Relaxed structures: Im-3m Na(110) on Pm-3n Nb3Ge(110)

6 cells of Na(110) on 2 of Nb3Ge(110), with [1-1-1] along [1-10]; the film is strained by +0.2% and +0.2% in the plane and +0.0% along its normal. The learned potential PET-MAD placed the film on the substrate, for up to three pairs of terminations. DFT then relaxed up to 6 Å on each side of the interface, with the rest of the substrate held and the rest of the film rigid, and the same atoms of each slab alone.

The interface (Ge16Na24Nb48), relaxed in r2SCAN+rVV10:
88
Lattice="0 7.26 0 -10.2672 0 0 0 0 38.4" pbc="T T F"
Nb -5.136 4.376 7.06
Nb -0.002 4.376 7.06
Nb -7.7 6.532 7.061
Nb -2.566 6.532 7.061
Nb -8.984 1.812 7.976
Nb -6.422 1.824 7.974
Nb -3.851 1.812 7.976
Nb -1.289 1.824 7.974
Nb -7.7 4.616 8.619
Nb -2.566 4.616 8.619
Nb -10.266 6.28 8.617
Nb -5.132 6.28 8.617
Ge -5.134 3.642 9.734
Ge -0.001 3.642 9.734
Ge -7.7 7.249 9.736
Ge -2.567 7.249 9.736
Nb -5.133 0.893 10.502
Nb 0 0.893 10.502
Nb -7.701 2.739 10.5
Nb -2.568 2.739 10.5
Nb -8.982 5.443 11.463
Nb -6.417 5.445 11.462
Nb -3.849 5.443 11.463
Nb -1.283 5.445 11.462
Nb -7.7 0.907 12.355
Nb -2.567 0.907 12.355
Nb -5.134 2.723 12.355
Nb 0 2.723 12.355
Ge -5.134 0 13.263
Ge 0 0 13.263
Ge -7.7 3.63 13.263
Ge -2.567 3.63 13.263
Nb -5.134 4.537 14.17
Nb 0 4.537 14.17
Nb -7.7 6.352 14.17
Nb -2.567 6.352 14.17
Nb -8.984 1.815 15.078
Nb -6.417 1.815 15.078
Nb -3.85 1.815 15.078
Nb -1.283 1.815 15.078
Nb -7.696 4.562 16.002
Nb -2.571 4.557 15.997
Nb -10.263 6.328 15.995
Nb -5.137 6.33 16.003
Ge -10.265 3.644 16.852
Ge -5.135 3.649 16.863
Ge -7.697 7.245 16.862
Ge -2.569 7.243 16.854
Nb -5.133 1.016 17.795
Nb 0.001 0.998 17.757
Nb -7.694 2.622 17.784
Nb -2.573 2.621 17.77
Nb -8.972 5.432 18.707
Nb -1.292 5.433 18.695
Nb -6.408 5.458 18.711
Nb -3.86 5.458 18.703
Nb -7.708 0.746 19.643
Nb -2.562 0.735 19.615
Nb -0.002 2.848 19.598
Nb -5.132 2.922 19.652
Ge -0.01 0.099 20.249
Ge -5.128 0.193 20.339
Ge -7.735 3.485 20.306
Ge -2.537 3.492 20.279
Na -0.029 4.962 22.006
Na -3.409 5.645 22.086
Na -6.9 5.727 22.064
Na -3.208 1.912 22.669
Na -6.557 2.088 22.658
Na -9.919 1.412 22.753
Na -4.942 4.085 25.398
Na -8.39 5.454 25.393
Na -1.525 6.817 25.393
Na -4.972 0.384 25.474
Na -1.429 3.251 25.485
Na -8.31 1.819 25.745
Na -10.031 0.576 28.409
Na -3.186 1.786 28.409
Na -6.608 2.995 28.409
Na -10.031 4.205 28.409
Na -3.186 5.415 28.409
Na -6.608 6.625 28.409
Na -4.897 0.58 31.365
Na -8.319 1.79 31.365
Na -1.475 3 31.365
Na -4.897 4.21 31.365
Na -8.319 5.42 31.365
Na -1.475 6.63 31.365

The strained slab of Im-3m Na(110) alone (Na24), relaxed in r2SCAN+rVV10:
24
Lattice="0 7.26 0 -10.2672 0 0 0 0 22.4" pbc="T T F"
Na -10.018 0.521 6.804
Na -3.137 1.833 6.778
Na -6.641 2.917 6.82
Na -10.003 4.165 6.793
Na -3.16 5.454 6.79
Na -6.625 6.553 6.778
Na -4.888 0.585 9.691
Na -8.324 1.769 9.736
Na -1.489 2.975 9.731
Na -4.894 4.198 9.702
Na -8.314 5.397 9.73
Na -1.46 6.624 9.749
Na -10.025 0.567 12.666
Na -3.18 1.777 12.666
Na -6.602 2.987 12.666
Na -10.025 4.197 12.666
Na -3.18 5.407 12.666
Na -6.602 6.617 12.666
Na -4.891 0.572 15.622
Na -8.313 1.782 15.622
Na -1.468 2.991 15.622
Na -4.891 4.202 15.622
Na -8.313 5.411 15.622
Na -1.468 6.621 15.622

The interface (Ge16Na24Nb48), relaxed in r2SCAN+rVV10:
88
Lattice="0 7.26 0 -10.2672 0 0 0 0 38.4" pbc="T T F"
Ge -5.133 7.198 6.79
Ge 0 7.198 6.79
Nb -5.134 4.489 7.537
Nb 0 4.489 7.537
Nb -7.701 6.614 7.451
Nb -2.567 6.614 7.451
Nb -8.993 1.796 8.404
Nb -6.405 1.802 8.401
Nb -3.86 1.796 8.404
Nb -1.271 1.802 8.401
Nb -7.698 4.619 9.108
Nb -2.564 4.619 9.108
Nb -5.134 6.266 9.294
Nb -0.001 6.266 9.294
Ge -5.133 3.626 10.211
Ge 0 3.626 10.211
Ge -7.702 7.256 10.207
Ge -2.568 7.256 10.207
Nb -5.134 0.935 11.034
Nb 0 0.935 11.034
Nb -7.7 2.751 11.01
Nb -2.566 2.751 11.01
Nb -8.982 5.442 11.98
Nb -6.417 5.444 11.979
Nb -3.848 5.442 11.98
Nb -1.284 5.444 11.979
Nb -7.7 0.907 12.867
Nb -2.567 0.907 12.867
Nb -5.134 2.723 12.867
Nb 0 2.723 12.867
Ge -5.134 0 13.774
Ge 0 0 13.774
Ge -7.7 3.63 13.774
Ge -2.567 3.63 13.774
Nb -5.134 4.537 14.681
Nb 0 4.537 14.681
Nb -7.7 6.352 14.681
Nb -2.567 6.352 14.681
Nb -8.986 1.819 15.581
Nb -6.417 1.818 15.581
Nb -3.85 1.818 15.582
Nb -1.28 1.82 15.58
Nb -7.702 4.552 16.485
Nb -2.563 4.556 16.485
Nb -5.133 6.38 16.5
Nb 0 6.366 16.487
Ge -2.568 0.001 17.345
Ge -5.133 3.645 17.349
Ge -7.698 7.255 17.342
Ge 0.001 3.631 17.375
Nb -7.681 2.662 18.284
Nb -2.584 2.669 18.285
Nb -5.133 0.971 18.45
Nb -0.001 0.993 18.432
Nb -8.972 5.447 19.151
Nb -6.415 5.472 19.161
Nb -3.851 5.481 19.158
Nb -1.289 5.459 19.152
Nb -7.844 0.888 19.993
Nb -2.429 0.909 19.999
Nb -5.131 3.006 20.024
Nb -10.266 3.041 20.14
Ge -7.658 3.563 20.808
Ge -2.607 3.593 20.803
Na -5.135 0.268 21.912
Na -8.677 5.765 22.436
Na -1.707 5.897 22.445
Na -5.171 4.235 22.844
Na -8.44 1.993 23.156
Na -1.689 2.215 23.163
Na -6.833 6.557 25.619
Na -0.064 0.316 25.795
Na -3.63 1.407 25.752
Na -10.198 4.028 25.767
Na -3.347 5.12 25.808
Na -6.776 2.962 25.956
Na -5.113 0.347 28.706
Na -8.535 1.557 28.706
Na -1.691 2.767 28.706
Na -5.113 3.977 28.706
Na -8.535 5.187 28.706
Na -1.691 6.397 28.706
Na -10.246 0.351 31.662
Na -3.402 1.561 31.662
Na -6.824 2.771 31.662
Na -10.246 3.981 31.662
Na -3.402 5.191 31.662
Na -6.824 6.401 31.662

The interface (Ge16Na24Nb48), relaxed in r2SCAN+rVV10:
88
Lattice="0 7.26 0 -10.2672 0 0 0 0 38.4" pbc="T T F"
Ge -7.698 3.7 7.031
Ge -2.564 3.7 7.031
Ge -5.133 7.204 7.029
Ge 0.001 7.204 7.029
Nb -10.265 4.425 7.641
Nb -5.132 4.425 7.641
Nb -7.7 6.484 7.639
Nb -2.567 6.484 7.639
Nb -8.982 1.819 8.596
Nb -6.414 1.822 8.595
Nb -3.848 1.819 8.596
Nb -1.28 1.822 8.595
Nb -7.699 4.642 9.525
Nb -2.566 4.642 9.525
Nb -5.134 6.257 9.528
Nb -0.001 6.257 9.528
Ge -7.701 0.022 10.428
Ge -2.567 0.022 10.428
Ge -5.135 3.614 10.428
Ge -0.001 3.614 10.428
Nb -5.133 0.92 11.3
Nb 0.001 0.92 11.3
Nb -7.702 2.716 11.3
Nb -2.568 2.716 11.3
Nb -8.984 5.445 12.229
Nb -6.417 5.445 12.229
Nb -3.85 5.445 12.229
Nb -1.283 5.445 12.229
Nb -7.7 0.907 13.136
Nb -2.567 0.907 13.136
Nb -5.134 2.723 13.136
Nb 0 2.723 13.136
Ge -5.134 0 14.044
Ge 0 0 14.044
Ge -7.7 3.63 14.044
Ge -2.567 3.63 14.044
Nb -5.134 4.537 14.951
Nb 0 4.537 14.951
Nb -7.7 6.352 14.951
Nb -2.567 6.352 14.951
Nb -8.98 1.808 15.846
Nb -6.423 1.82 15.844
Nb -3.854 1.827 15.832
Nb -1.283 1.815 15.829
Nb -7.715 4.531 16.77
Nb -2.558 4.527 16.764
Nb -5.128 6.368 16.773
Nb -0.008 6.353 16.773
Ge -7.715 0.005 17.578
Ge -2.559 0.021 17.577
Ge -10.262 3.627 17.595
Ge -5.136 3.604 17.579
Nb -2.572 2.658 18.64
Nb -5.189 0.948 18.696
Nb -10.237 0.963 18.674
Nb -7.685 2.705 18.735
Nb -6.426 5.446 19.287
Nb -3.852 5.456 19.286
Nb -8.99 5.45 19.402
Nb -1.281 5.455 19.407
Nb -2.559 0.749 20.231
Nb -7.787 0.768 20.203
Nb -4.921 2.881 20.229
Nb -0.138 2.869 20.242
Na -7.295 3.8 22.118
Na -5.548 7.125 22.18
Na -10.169 0.207 22.282
Na -3.044 5.164 22.352
Na -0.016 4.325 23.032
Na -2.931 2.008 23.134
Na -8.334 1.908 25.16
Na -4.915 4.271 25.434
Na -8.258 5.639 25.617
Na -1.556 6.741 25.574
Na -4.976 0.671 25.701
Na -1.412 3.126 25.917
Na -10.036 0.71 28.523
Na -3.192 1.92 28.523
Na -6.614 3.13 28.523
Na -10.036 4.34 28.523
Na -3.192 5.55 28.523
Na -6.614 6.76 28.523
Na -4.903 0.714 31.479
Na -8.325 1.924 31.479
Na -1.48 3.134 31.479
Na -4.903 4.344 31.479
Na -8.325 5.554 31.479
Na -1.48 6.764 31.479
